Relaxed structures from a DFT study of these cases:
- RuO4 adsorbed on a full inhibitor layer of butanoic acid (bound by nPrCOOH → C4H7O2* + ½ H2; 6.1 per nm²) on bare Cu(111)
- the reaction [C4H6O2]H* + RuO4 → [C4H6O2]ORuO2(OH)* at a full inhibitor layer of butanoic acid (bound by nPrCOOH → C4H7O2* + ½ H2; 6.1 per nm²) on bare Cu(111)
- the reaction RuO4 → RuO4* (between the inhibitors) at a full inhibitor layer of butanoic acid (bound by nPrCOOH → C4H7O2* + ½ H2; 6.1 per nm²) on bare Cu(111)
- RuO4 adsorbed on a full inhibitor layer of butanoic acid (bound by nPrCOOH → C4H7O2* + ½ H2; 6.1 per nm²), less one molecule per cell, on bare Cu(111)
- the reaction RuO4 → RuO3* + O* at a full inhibitor layer of butanoic acid (bound by nPrCOOH → C4H7O2* + ½ H2; 6.1 per nm²), less one molecule per cell, on bare Cu(111)
- the reaction RuO4 → RuO4* (between the inhibitors) at a full inhibitor layer of butanoic acid (bound by nPrCOOH → C4H7O2* + ½ H2; 6.1 per nm²), less one molecule per cell, on bare Cu(111)

They can include metastable forms and reference structures, such as a clean host or a free molecule. Learned potentials proposed many of the starting structures, and made any amorphous part.

A slab (C32Cu108H56O16), relaxed in r2SCAN+rVV10 with the first 54 atoms held:
212
Lattice="13.0813 0 0 -6.5407 11.3288 0 0 0 27.5" pbc="T T F"
Cu 2.907 0 6
Cu 7.267 0 6
Cu 11.628 0 6
Cu 0.727 1.259 6
Cu 5.087 1.259 6
Cu 9.448 1.259 6
Cu -1.454 2.518 6
Cu 2.907 2.518 6
Cu 7.267 2.518 6
Cu 0.727 3.776 6
Cu 5.087 3.776 6
Cu 9.448 3.776 6
Cu -1.454 5.035 6
Cu 2.907 5.035 6
Cu 7.267 5.035 6
Cu -3.634 6.294 6
Cu 0.727 6.294 6
Cu 5.087 6.294 6
Cu -1.454 7.553 6
Cu 2.907 7.553 6
Cu 7.267 7.553 6
Cu -3.634 8.811 6
Cu 0.727 8.811 6
Cu 5.087 8.811 6
Cu -5.814 10.07 6
Cu -1.453 10.07 6
Cu 2.907 10.07 6
Cu 1.454 0 8.055
Cu 5.814 0 8.055
Cu 10.174 0 8.055
Cu -0.727 1.259 8.055
Cu 3.634 1.259 8.055
Cu 7.994 1.259 8.055
Cu 1.454 2.518 8.055
Cu 5.814 2.518 8.055
Cu 10.174 2.518 8.055
Cu -0.727 3.776 8.055
Cu 3.634 3.776 8.055
Cu 7.994 3.776 8.055
Cu -2.907 5.035 8.055
Cu 1.454 5.035 8.055
Cu 5.814 5.035 8.055
Cu -0.727 6.294 8.055
Cu 3.634 6.294 8.055
Cu 7.994 6.294 8.055
Cu -2.907 7.553 8.055
Cu 1.454 7.553 8.055
Cu 5.814 7.553 8.055
Cu -5.087 8.811 8.055
Cu -0.727 8.811 8.055
Cu 3.634 8.811 8.055
Cu -2.907 10.07 8.055
Cu 1.454 10.07 8.055
Cu 5.814 10.07 8.055
Cu 10.886 3.757 10.05
Cu 10.863 1.241 10.088
Cu 2.176 1.252 10.065
Cu 0.002 2.531 10.086
Cu 4.359 2.49 10.149
Cu 8.701 2.515 10.093
Cu 2.182 3.771 10.126
Cu 6.538 3.755 10.14
Cu -0.017 5.025 10.076
Cu 4.348 4.986 10.119
Cu 8.698 5.038 10.135
Cu -2.203 6.297 10.113
Cu 2.192 6.283 10.144
Cu 6.538 6.266 10.094
Cu -0.005 7.523 10.093
Cu 4.342 7.539 10.116
Cu -2.211 8.796 10.078
Cu 2.194 8.795 10.109
Cu 6.535 8.803 10.102
Cu -4.39 10.044 10.111
Cu 4.356 10.04 10.112
Cu -0.002 10.057 10.09
Cu -2.177 11.307 10.101
Cu 2.161 11.302 10.13
Cu 6.536 11.305 10.082
Cu 6.511 1.24 10.153
Cu 8.712 7.533 10.161
Cu -1.495 5.014 12.045
Cu 5.064 6.252 12.05
Cu -3.665 11.312 12.047
Cu 11.614 0.024 12.087
Cu 0.693 1.275 12.073
Cu 9.457 1.265 12.135
Cu 2.852 2.486 12.119
Cu 7.282 2.47 12.149
Cu 11.64 2.466 12.072
Cu 0.678 3.768 12.13
Cu 9.445 3.774 12.071
Cu 0.685 6.267 12.115
Cu -1.453 7.54 12.114
Cu 7.238 7.527 12.12
Cu 0.76 8.764 12.06
Cu 5.106 8.792 12.132
Cu -1.458 10.017 12.076
Cu 5.038 1.177 12.246
Cu 5.112 3.706 12.182
Cu 2.947 5.006 12.196
Cu 7.269 5.03 12.2
Cu 2.886 7.538 12.234
Cu -3.693 8.837 12.164
Cu 2.936 10.071 12.166
Cu -5.862 10.154 12.19
Cu 0.694 11.242 12.164
Cu -3.639 6.336 12.256
O 10.637 4.092 13.715
O 0.545 5.049 13.829
O 8.394 1.922 13.895
O 6.066 8.065 13.87
O -1.223 8.662 13.852
O 2.618 2.169 14.03
O 5.315 3.679 14.139
O -3.412 9.038 14.124
O 3.387 10.031 14.102
O 4.436 0.859 14.171
O 2.751 5.041 14.207
O 7.102 5.038 14.182
O 2.806 7.867 14.225
O 7.042 10.045 14.226
O 0.744 11.323 14.159
O -3.214 6.1 14.318
C 7.906 0.977 14.616
C -2.759 4.976 14.601
C 1.578 5.097 14.607
C -2.252 8.895 14.576
C 6.732 8.895 14.6
C 3.455 1.478 14.674
C 6.126 4.45 14.724
C 3.269 8.932 14.719
H 8.076 7.755 15.681
C 7.199 8.369 15.931
H -1.685 3.86 16.028
C -2.561 4.514 16.019
H 1.175 0.824 16.057
C 8.095 1.08 16.105
C 1.25 5.266 16.065
H 0.776 6.252 16.141
C 3.784 8.877 16.139
C -2.074 9.017 16.06
H -0.004 9.554 16.139
C 3.234 1.409 16.166
H 1.419 2.541 16.216
H 9.664 3.857 16.218
C 5.848 4.74 16.179
H 5.288 5.685 16.171
H -0.298 7.844 16.248
H 4.42 7.989 16.193
H 8.713 1.951 16.327
H 0.46 4.548 16.311
H 6.45 7.675 16.317
H 4.406 9.758 16.316
H -2.445 10.007 16.335
H 8.648 0.191 16.424
H 3.653 0.476 16.548
H 6.209 2.032 16.477
H -2.774 8.309 16.514
H 6.151 0.294 16.557
C 1.777 1.576 16.575
H 3.847 2.208 16.604
H 5.156 3.988 16.56
C -0.67 8.813 16.588
H -4.7 10.03 16.556
H 7.73 5.633 16.652
C 6.757 1.158 16.839
H 3.147 5.928 16.789
H 2.912 4.202 16.891
H -1.603 6.226 16.876
C 2.409 5.161 17.034
H -3.348 6.237 17.014
H 2.061 7.918 16.987
C 7.564 9.428 16.956
H 7.628 3.934 17.062
C 7.068 4.874 17.072
C -2.469 5.592 17.081
H 6.723 10.115 17.094
C 2.712 8.764 17.216
H 2.074 9.651 17.202
C 1.601 1.465 18.081
C -0.66 8.894 18.108
H -4.318 8.089 18.182
C 6.938 1.226 18.347
C 7.947 8.809 18.294
H 1.93 0.488 18.444
H 0.556 1.592 18.375
H -1.027 9.866 18.45
C -2.36 4.992 18.475
C 6.671 5.221 18.5
C 1.939 5.302 18.475
H 6.08 6.141 18.525
H -1.311 8.13 18.543
H 0.339 8.754 18.522
H 7.528 2.1 18.638
H 2.19 2.223 18.605
H -1.461 4.376 18.567
H 1.432 6.259 18.634
H 3.947 7.689 18.633
C 3.343 8.599 18.592
H 7.458 0.34 18.72
H 9.861 4.353 18.693
H 1.231 4.511 18.734
H 7.102 8.273 18.734
H 3.998 9.442 18.824
H 5.976 1.29 18.862
H 6.061 4.428 18.941
H -4.813 9.565 19.012
H 7.543 5.371 19.14
H 2.773 5.247 19.179
H -2.313 5.765 19.245
H 2.591 8.533 19.38

A slab (C32Cu108H56O16), relaxed in r2SCAN+rVV10 with the first 54 atoms held:
212
Lattice="13.0813 0 0 -6.5407 11.3288 0 0 0 27.5" pbc="T T F"
Cu 2.907 0 6
Cu 7.267 0 6
Cu 11.628 0 6
Cu 0.727 1.259 6
Cu 5.087 1.259 6
Cu 9.448 1.259 6
Cu -1.454 2.518 6
Cu 2.907 2.518 6
Cu 7.267 2.518 6
Cu 0.727 3.776 6
Cu 5.087 3.776 6
Cu 9.448 3.776 6
Cu -1.454 5.035 6
Cu 2.907 5.035 6
Cu 7.267 5.035 6
Cu -3.634 6.294 6
Cu 0.727 6.294 6
Cu 5.087 6.294 6
Cu -1.454 7.553 6
Cu 2.907 7.553 6
Cu 7.267 7.553 6
Cu -3.634 8.811 6
Cu 0.727 8.811 6
Cu 5.087 8.811 6
Cu -5.814 10.07 6
Cu -1.453 10.07 6
Cu 2.907 10.07 6
Cu 1.454 0 8.055
Cu 5.814 0 8.055
Cu 10.174 0 8.055
Cu -0.727 1.259 8.055
Cu 3.634 1.259 8.055
Cu 7.994 1.259 8.055
Cu 1.454 2.518 8.055
Cu 5.814 2.518 8.055
Cu 10.174 2.518 8.055
Cu -0.727 3.776 8.055
Cu 3.634 3.776 8.055
Cu 7.994 3.776 8.055
Cu -2.907 5.035 8.055
Cu 1.454 5.035 8.055
Cu 5.814 5.035 8.055
Cu -0.727 6.294 8.055
Cu 3.634 6.294 8.055
Cu 7.994 6.294 8.055
Cu -2.907 7.553 8.055
Cu 1.454 7.553 8.055
Cu 5.814 7.553 8.055
Cu -5.087 8.811 8.055
Cu -0.727 8.811 8.055
Cu 3.634 8.811 8.055
Cu -2.907 10.07 8.055
Cu 1.454 10.07 8.055
Cu 5.814 10.07 8.055
Cu 2.184 1.245 10.093
Cu 6.521 1.226 10.113
Cu 10.86 1.241 10.09
Cu -0.007 2.502 10.056
Cu 4.344 2.501 10.15
Cu 8.719 2.516 10.09
Cu 2.187 3.759 10.107
Cu 6.513 3.77 10.099
Cu 10.893 3.763 10.065
Cu -0.015 5.041 10.101
Cu 4.341 4.993 10.124
Cu 8.704 5.031 10.129
Cu -2.199 6.287 10.116
Cu 6.55 6.274 10.123
Cu 0.002 7.527 10.104
Cu 4.338 7.521 10.088
Cu -2.208 8.793 10.085
Cu 2.196 8.793 10.112
Cu 6.55 8.79 10.096
Cu -4.381 10.061 10.138
Cu 0.009 10.068 10.113
Cu 4.343 10.058 10.077
Cu -2.182 11.289 10.093
Cu 6.538 11.291 10.089
Cu 2.174 6.292 10.153
Cu 8.705 7.54 10.161
Cu 2.163 11.312 10.153
Cu 7.26 2.484 12.044
Cu 5.079 8.792 12.026
Cu 11.611 0.002 12.077
Cu 0.688 1.243 12.077
Cu 5.091 1.209 12.13
Cu -1.419 2.459 12.063
Cu 0.68 3.733 12.05
Cu 9.462 3.752 12.1
Cu -1.458 4.988 12.107
Cu 5.059 6.258 12.069
Cu -1.45 7.521 12.096
Cu 0.784 8.784 12.071
Cu -1.413 10.003 12.091
Cu -3.645 11.316 12.11
Cu 9.455 1.282 12.165
Cu 2.806 2.501 12.196
Cu 5.072 3.72 12.214
Cu 2.887 5.001 12.15
Cu 7.252 4.987 12.168
Cu -3.649 6.327 12.189
Cu 0.688 6.256 12.203
Cu 2.918 7.541 12.231
Cu 7.192 7.528 12.193
Cu -3.677 8.837 12.161
Cu 2.929 10.064 12.163
Cu 7.199 10.097 12.203
Cu 0.726 11.312 12.257
O 4.072 0.486 13.788
O -2.425 4.224 13.789
O -1.215 8.742 13.798
O 9.183 1.56 14.084
O 7.344 4.526 14.087
O 2.706 4.999 14.071
O 6.942 7.694 14.139
O -3.402 9.008 14.141
O 3.413 10.027 14.085
O 2.646 2.155 14.212
O 5.314 3.578 14.2
O 0.68 5.961 14.172
O -3.392 6.197 14.189
O 3.166 7.801 14.206
O 7.018 9.939 14.172
O 7.371 0.24 14.263
C 3.455 1.289 14.592
C -2.931 5.105 14.58
C -2.247 8.794 14.561
C 8.331 0.898 14.748
C 6.367 4.031 14.723
C 1.71 5.442 14.697
C 7.087 8.806 14.725
C 3.473 8.921 14.697
H -1.132 3.606 15.933
H -0.216 7.457 15.92
C 3.837 1.143 16.033
C 10.136 4.744 16.036
C -2.043 8.55 16.03
H 4.822 1.621 16.083
H 9.476 3.874 16.12
C 3.984 8.946 16.116
H 0.005 9.169 16.11
H 4.024 0.085 16.228
C 8.556 0.904 16.245
C 6.514 4.009 16.228
C 1.754 5.297 16.198
H 7.516 5.895 16.163
H 4.673 8.106 16.217
C 7.384 8.741 16.205
H 3.735 4.511 16.307
H -2.653 7.671 16.267
H 8.28 8.121 16.293
H 4.544 9.872 16.267
H 9.356 0.172 16.411
H 1.273 4.337 16.429
H 3.654 6.239 16.431
H -4.651 10.58 16.398
H 9.002 1.867 16.509
H 7.378 3.378 16.459
H -0.915 5.265 16.451
C -0.604 8.329 16.453
C -1.559 4.391 16.564
H 9.691 5.56 16.607
H -2.505 9.379 16.578
H 5.634 3.554 16.686
H 5.851 6 16.67
H 1.13 6.068 16.654
H 6.592 8.171 16.695
H 6.72 10.721 16.701
H 2.765 2.806 16.831
C 3.163 5.322 16.763
C 6.764 5.408 16.786
H 6.568 1.324 16.916
C -5.494 10.079 16.881
H 0.398 10.956 16.858
H 1.923 1.288 17.001
H 2.354 7.87 17.001
C 7.357 0.6 17.124
C 2.909 1.753 17.065
H 2.157 9.602 17.067
C 2.894 8.803 17.174
C -1.596 3.948 18.018
C -0.505 8.151 17.961
H 10.881 3.044 18.137
C 7.195 5.379 18.244
C 3.161 5.226 18.28
H -1.123 7.313 18.298
H 0.519 7.956 18.285
H -0.592 3.728 18.39
H 8.132 4.827 18.364
C -5.251 9.921 18.375
C 3.489 1.588 18.464
H -0.851 9.046 18.488
C 7.709 0.65 18.604
H 4.432 2.134 18.563
H 2.688 4.3 18.616
H 7.351 6.388 18.633
C 3.496 8.825 18.571
H -4.359 9.318 18.569
H 3.697 0.536 18.681
H -2.026 4.721 18.66
H 4.174 5.249 18.689
H 2.605 6.054 18.727
H 4.222 8.017 18.694
H 4.019 9.768 18.754
H 8.078 1.641 18.884
H 6.449 4.89 18.876
H 6.986 9.417 18.855
H -5.116 10.884 18.869
H 1.95 11.256 18.851
H 6.841 0.43 19.228
H 2.809 1.957 19.234
H 2.734 8.71 19.344

A slab (C32Cu108H56O16), relaxed in r2SCAN+rVV10 with the first 54 atoms held:
212
Lattice="13.0813 0 0 -6.5407 11.3288 0 0 0 27.5" pbc="T T F"
Cu 2.907 0 6
Cu 7.267 0 6
Cu 11.628 0 6
Cu 0.727 1.259 6
Cu 5.087 1.259 6
Cu 9.448 1.259 6
Cu -1.454 2.518 6
Cu 2.907 2.518 6
Cu 7.267 2.518 6
Cu 0.727 3.776 6
Cu 5.087 3.776 6
Cu 9.448 3.776 6
Cu -1.454 5.035 6
Cu 2.907 5.035 6
Cu 7.267 5.035 6
Cu -3.634 6.294 6
Cu 0.727 6.294 6
Cu 5.087 6.294 6
Cu -1.454 7.553 6
Cu 2.907 7.553 6
Cu 7.267 7.553 6
Cu -3.634 8.811 6
Cu 0.727 8.811 6
Cu 5.087 8.811 6
Cu -5.814 10.07 6
Cu -1.453 10.07 6
Cu 2.907 10.07 6
Cu 1.454 0 8.055
Cu 5.814 0 8.055
Cu 10.174 0 8.055
Cu -0.727 1.259 8.055
Cu 3.634 1.259 8.055
Cu 7.994 1.259 8.055
Cu 1.454 2.518 8.055
Cu 5.814 2.518 8.055
Cu 10.174 2.518 8.055
Cu -0.727 3.776 8.055
Cu 3.634 3.776 8.055
Cu 7.994 3.776 8.055
Cu -2.907 5.035 8.055
Cu 1.454 5.035 8.055
Cu 5.814 5.035 8.055
Cu -0.727 6.294 8.055
Cu 3.634 6.294 8.055
Cu 7.994 6.294 8.055
Cu -2.907 7.553 8.055
Cu 1.454 7.553 8.055
Cu 5.814 7.553 8.055
Cu -5.087 8.811 8.055
Cu -0.727 8.811 8.055
Cu 3.634 8.811 8.055
Cu -2.907 10.07 8.055
Cu 1.454 10.07 8.055
Cu 5.814 10.07 8.055
Cu 2.173 1.245 10.067
Cu 6.51 1.221 10.131
Cu 10.861 1.234 10.086
Cu -0.009 2.496 10.058
Cu 8.712 2.509 10.091
Cu 2.19 3.756 10.106
Cu 6.511 3.768 10.101
Cu 10.887 3.754 10.06
Cu -0.016 5.032 10.09
Cu 4.332 4.989 10.133
Cu 8.704 5.031 10.136
Cu -2.204 6.287 10.122
Cu 6.545 6.268 10.127
Cu -0.007 7.523 10.102
Cu 4.334 7.515 10.091
Cu -2.212 8.791 10.083
Cu 2.191 8.784 10.118
Cu 6.545 8.781 10.102
Cu -4.392 10.036 10.122
Cu 0.005 10.059 10.101
Cu 4.34 10.051 10.077
Cu -2.185 11.301 10.098
Cu 2.164 11.303 10.144
Cu 6.538 11.28 10.096
Cu 4.358 2.49 10.158
Cu 2.173 6.282 10.161
Cu 8.708 7.53 10.178
Cu 7.251 2.487 12.048
Cu 0.688 3.725 12.046
Cu 5.078 8.785 12.031
Cu -3.677 11.308 12.05
Cu 0.687 1.235 12.078
Cu -1.416 2.454 12.061
Cu 2.838 2.468 12.141
Cu 9.456 3.751 12.093
Cu -1.454 4.993 12.08
Cu 5.052 6.26 12.075
Cu -1.47 7.544 12.105
Cu 0.772 8.784 12.069
Cu -1.44 10.042 12.072
Cu 5.07 11.323 12.077
Cu 5.056 1.194 12.223
Cu 9.46 1.275 12.152
Cu 5.067 3.74 12.206
Cu 2.867 4.991 12.19
Cu 7.259 4.989 12.176
Cu -3.643 6.331 12.238
Cu 0.671 6.261 12.174
Cu 2.912 7.53 12.242
Cu 7.198 7.524 12.193
Cu -3.678 8.847 12.18
Cu 2.934 10.048 12.166
Cu 7.195 10.09 12.239
Cu 0.731 11.301 12.209
O -2.412 4.184 13.73
O -1.182 8.757 13.777
O 2.631 2.039 14.044
O 4.533 0.848 14.135
O 9.205 1.524 14.075
O 7.351 4.491 14.092
O 2.568 4.955 14.121
O 0.579 5.999 14.13
O 6.99 7.677 14.13
O 3.448 9.986 14.081
O 7.436 0.14 14.178
O 5.238 3.739 14.182
O 3.173 7.765 14.226
O -3.356 9.095 14.157
O 7.033 9.922 14.228
O -3.294 6.163 14.262
C -2.82 5.056 14.587
C -2.182 8.957 14.561
C 8.334 0.851 14.701
C 3.532 1.414 14.666
C 6.328 4.076 14.715
C 1.585 5.478 14.702
C 7.11 8.777 14.749
C 3.485 8.888 14.709
H 10.852 2.594 15.709
H -0.833 3.625 15.846
C 10.373 4.655 16.034
H 0.162 8.447 15.985
C -1.885 9.064 16.027
H -0.962 7.133 16.149
C 3.956 8.946 16.142
C 8.4 0.932 16.207
C 3.413 1.346 16.167
C 6.453 4.001 16.218
C 1.587 5.476 16.212
H 7.526 5.849 16.248
C 7.374 8.636 16.229
H -1.603 10.11 16.193
C -1.824 3.438 16.272
H 4.611 8.089 16.314
H 8.302 8.058 16.296
H 4.537 9.861 16.269
H 6.283 1.097 16.439
H 1.276 1.239 16.353
H 1.919 2.854 16.382
H 7.292 3.338 16.444
H 9.345 4.453 16.362
H 3.611 6.105 16.428
H 3.619 0.319 16.48
H 9.231 0.287 16.518
H 8.716 1.944 16.472
H 3.408 4.382 16.496
H 0.922 4.669 16.543
H 1.104 6.397 16.538
C -0.761 8.151 16.491
H 4.245 1.941 16.562
H 5.551 3.561 16.645
H -2.381 5.526 16.61
H 6.606 7.975 16.633
H -2.808 8.885 16.583
C 2.099 1.843 16.742
H 5.84 5.997 16.679
H -4.743 10.472 16.746
H 0.355 10.824 16.7
C 2.965 5.322 16.832
C 6.728 5.374 16.821
H 6.598 10.541 16.843
C 7.106 0.548 16.903
H 2.079 9.669 16.92
H 2.3 7.947 17.071
C -5.622 9.901 17.053
C 2.817 8.902 17.158
C -1.71 3.093 17.749
H -1.11 2.193 17.898
C -0.597 8.19 18.003
H 10.387 2.911 18.191
C 2.136 1.805 18.262
H -1.243 3.904 18.317
C 7.09 5.298 18.296
H 0.203 7.528 18.341
C 7.151 0.807 18.401
H 8.017 4.736 18.444
C 2.91 5.391 18.351
H -0.361 9.2 18.351
H -1.517 7.877 18.506
C 7.523 9.569 18.539
H 2.319 0.791 18.624
H 7.326 1.867 18.611
H 2.944 2.433 18.646
C 3.334 9.094 18.576
H 1.202 2.156 18.705
H 7.235 6.294 18.721
H 2.526 6.356 18.692
H 3.824 10.066 18.687
H 2.251 4.619 18.755
H 3.898 5.254 18.797
H 4.068 8.325 18.831
H -4.665 8.983 18.775
H 6.655 8.975 18.838
H 7.958 0.242 18.877
H 6.214 0.524 18.885
H 6.309 4.797 18.875
H -5.544 10.465 19.161
H 2.525 9.04 19.307

A slab (C32Cu108H56O20Ru), relaxed in r2SCAN+rVV10 with the first 54 atoms held:
217
Lattice="13.0813 0 0 -6.5407 11.3288 0 0 0 27.5" pbc="T T F"
Cu 2.907 0 6
Cu 7.267 0 6
Cu 11.628 0 6
Cu 0.727 1.259 6
Cu 5.087 1.259 6
Cu 9.448 1.259 6
Cu -1.454 2.518 6
Cu 2.907 2.518 6
Cu 7.267 2.518 6
Cu 0.727 3.776 6
Cu 5.087 3.776 6
Cu 9.448 3.776 6
Cu -1.454 5.035 6
Cu 2.907 5.035 6
Cu 7.267 5.035 6
Cu -3.634 6.294 6
Cu 0.727 6.294 6
Cu 5.087 6.294 6
Cu -1.454 7.553 6
Cu 2.907 7.553 6
Cu 7.267 7.553 6
Cu -3.634 8.811 6
Cu 0.727 8.811 6
Cu 5.087 8.811 6
Cu -5.814 10.07 6
Cu -1.453 10.07 6
Cu 2.907 10.07 6
Cu 1.454 0 8.055
Cu 5.814 0 8.055
Cu 10.174 0 8.055
Cu -0.727 1.259 8.055
Cu 3.634 1.259 8.055
Cu 7.994 1.259 8.055
Cu 1.454 2.518 8.055
Cu 5.814 2.518 8.055
Cu 10.174 2.518 8.055
Cu -0.727 3.776 8.055
Cu 3.634 3.776 8.055
Cu 7.994 3.776 8.055
Cu -2.907 5.035 8.055
Cu 1.454 5.035 8.055
Cu 5.814 5.035 8.055
Cu -0.727 6.294 8.055
Cu 3.634 6.294 8.055
Cu 7.994 6.294 8.055
Cu -2.907 7.553 8.055
Cu 1.454 7.553 8.055
Cu 5.814 7.553 8.055
Cu -5.087 8.811 8.055
Cu -0.727 8.811 8.055
Cu 3.634 8.811 8.055
Cu -2.907 10.07 8.055
Cu 1.454 10.07 8.055
Cu 5.814 10.07 8.055
Cu 2.159 1.245 10.071
Cu 10.888 1.258 10.051
Cu -0.024 2.516 10.097
Cu 4.375 2.492 10.12
Cu 8.693 2.509 10.083
Cu 2.176 3.747 10.083
Cu 6.532 3.766 10.136
Cu 10.895 3.771 10.114
Cu -0.026 5.042 10.143
Cu 4.329 5.003 10.086
Cu 8.695 5.028 10.136
Cu -2.188 6.286 10.14
Cu 2.158 6.285 10.129
Cu 6.545 6.278 10.091
Cu 4.347 7.539 10.101
Cu 8.717 7.547 10.139
Cu -2.167 8.78 10.097
Cu 2.169 8.798 10.14
Cu 6.531 8.801 10.096
Cu 4.339 10.017 10.067
Cu -4.347 10.056 10.099
Cu -6.528 11.305 10.06
Cu -2.169 11.317 10.094
Cu 2.167 11.303 10.124
Cu 6.539 1.235 10.151
Cu -0.002 7.54 10.172
Cu 0.014 10.059 10.165
Cu 5.055 6.241 12.037
Cu 5.111 11.258 11.952
Cu 2.891 0.016 12.076
Cu 0.693 1.224 12.092
Cu 9.42 1.248 12.061
Cu 2.893 2.467 12.083
Cu 7.262 2.528 12.15
Cu 0.705 3.73 12.087
Cu 5.036 3.757 12.137
Cu 9.425 3.758 12.107
Cu 2.878 4.992 12.13
Cu 7.244 7.553 12.131
Cu -3.621 8.804 12.132
Cu -5.769 10.066 12.112
Cu -1.446 10.07 12.101
Cu 5.127 1.223 12.2
Cu 11.616 2.523 12.168
Cu -1.492 5.011 12.198
Cu 7.227 5.047 12.208
Cu 0.706 6.282 12.232
Cu 9.409 6.301 12.159
Cu -1.446 7.524 12.197
Cu 2.936 7.504 12.15
Cu 0.769 8.807 12.211
Cu 5.098 8.76 12.173
Cu 2.946 10.066 12.192
Cu 0.756 11.308 12.26
O 10.221 1.957 13.648
O 4.324 10.622 13.592
O 2.715 1.214 13.742
O -0.246 1.745 13.688
O 1.889 4.115 13.754
O -2.701 9.621 13.784
O 6.21 8.071 13.879
O 7.42 2.491 14.079
O 4.87 4.045 14.061
O -1.901 4.779 14.123
O 6.784 5.216 14.13
O 9.389 6.128 14.086
O 3.061 7.68 14.091
O 1.125 8.819 14.134
O 7.238 10.044 14.103
O 7.602 0.26 14.21
O 4.889 1.128 14.215
O 0.724 5.952 14.244
O -1.479 7.798 14.193
Ru 11.443 0.834 14.559
C 3.699 1.216 14.572
C 1.232 4.868 14.578
C -1.996 8.864 14.566
C 6.686 9.027 14.589
C 7.599 1.414 14.716
C 5.817 4.624 14.674
C -2.889 5.345 14.669
C 2.118 8.282 14.691
H 1.209 1.311 15.791
H 0.442 3.429 15.845
H -0.872 10.043 15.818
C -1.752 9.399 15.945
H 4.074 9.527 15.941
C 3.34 1.369 16.022
H 10.073 2.952 15.993
C 1.08 4.315 15.965
H 7.776 7.041 15.964
C 9.91 5.063 16.123
H 3.669 5.272 16.05
C 6.645 8.859 16.078
H 2.664 10.527 16.111
H -4.61 11.089 16.06
O 11.479 0.775 16.243
C 7.868 1.561 16.195
H 3.381 2.448 16.218
C 5.709 4.631 16.178
H 8.824 5.103 16.244
C 2.253 8.425 16.18
H -4.323 8.47 16.183
H -2.581 10.054 16.22
H 2.051 3.925 16.278
C 1.974 0.804 16.382
H 8.928 1.333 16.353
H 4.793 6.565 16.358
H 5.718 8.358 16.355
H 7.729 2.612 16.454
H 5.519 3.602 16.499
H -1.538 3.72 16.488
C 7.831 7.987 16.507
C 3.142 9.626 16.498
H 4.13 0.924 16.628
C 10.463 3.746 16.626
H 6.652 4.964 16.617
C 4.559 5.532 16.629
H 2.71 7.519 16.58
H -0.726 7.664 16.641
H 1.265 8.555 16.625
H 6.675 9.839 16.559
H -0.48 5.585 16.667
H -2.768 5.902 16.701
H 5.979 0.777 16.836
H 0.751 10.955 16.908
C 0.51 5.268 16.996
H 1.121 6.173 17.03
C -1.498 8.343 17.005
C 7.033 0.67 17.1
H -2.405 7.746 17.125
C 1.681 0.918 17.869
C 7.845 7.765 18.011
C 3.425 9.754 17.985
H 0.678 0.551 18.099
C 10.112 3.498 18.083
C 4.284 5.409 18.12
H 1.734 1.957 18.204
H 9.029 3.503 18.237
H 4.027 10.641 18.189
H 8.663 7.106 18.311
H 6.91 7.306 18.345
H -0.162 9.466 18.3
H 10.492 2.53 18.417
H -0.136 3.712 18.368
H 4.003 4.384 18.38
C 0.446 4.637 18.379
H 3.471 6.068 18.435
C -1.114 8.935 18.353
H 3.971 8.88 18.356
H 2.399 0.345 18.463
H 7.957 8.71 18.55
C 7.24 1.012 18.568
H 2.498 9.828 18.562
H 10.537 4.271 18.729
H 1.446 4.392 18.744
H 5.168 5.665 18.71
H -1.869 9.647 18.701
H 8.292 0.926 18.847
H 6.928 2.04 18.775
H -0.014 5.313 19.103
H -1.018 8.156 19.111
H 6.662 0.353 19.219
